Crystal record: Na4Ca4As3P (P-43m)

This crystal was derived from NaCaP (F-43m; itself a constructed crystal) by replacing 75% of the P by As in an ordered pattern.

How was it computed?
We optimised the atoms and lattice with plane-wave r2SCAN in our DFT code, keeping the symmetry. We then ran G0W0@PBE (VASP) on the result. For comparison we relaxed it with PBEsol (our DFT code).

Computing times, on virtual CPUs of a shared AMD EPYC server
Method | k-points | One run
r2SCAN (our DFT code) | 4×4×4 | 38 s on 1 CPU
PBEsol (our DFT code) | 4×4×4 | 26 s on 1 CPU
HSE06 (VASP) | 2×2×2 | not given
G0W0@PBE (VASP) | 2×2×2 | not given
evGW0@r2SCAN (VASP) | 2×2×2 | not given
One run is the wall time to compute the 12-atom cell from scratch, at fixed geometry with those k-points, plus any analysis of its bands, orbitals and charges, which differs between methods.

The G0W0@PBE gap is rough, as its basis and k-mesh aren't fully converged. The formation energy's elemental references include orthorhombic P.

Where are the atoms?
The crystal is cubic (P-43m). Its primitive cell in POSCAR format:
Na4Ca4As3P
1.0
0 6.8779 0
0 0 6.8779
6.8779 0 0
Na As P Ca
4 3 1 4
Direct
0.9998 0.9998 0.0002
0.9998 0.5002 0.4998
0.5002 0.9998 0.4998
0.5002 0.5002 0.0002
0.75 0.75 0.75
0.75 0.25 0.25
0.25 0.75 0.25
0.25 0.25 0.75
0.4966 0.4966 0.5034
0.4966 0.0034 0.9966
0.0034 0.4966 0.9966
0.0034 0.0034 0.5034

What does the calculation predict?
Band gap (eV): r2SCAN gives 2.07, G0W0@PBE gives 2.45, PBEsol gives 1.63
Formation energy (eV/atom): r2SCAN gives −1.037, PBEsol gives −0.838
Volume per atom (Å³): r2SCAN gives 27.11, PBEsol gives 26.60
Mean static permittivity: r2SCAN gives 9.4, PBEsol gives 10.5

In r2SCAN the gap is indirect; the valence edge is mainly As p. The self-consistent evGW0@r2SCAN in the program VASP gives a band gap of 2.78 eV.

What is known of its stability?
At 0 K, r2SCAN finds no imaginary vibration at the zone centre.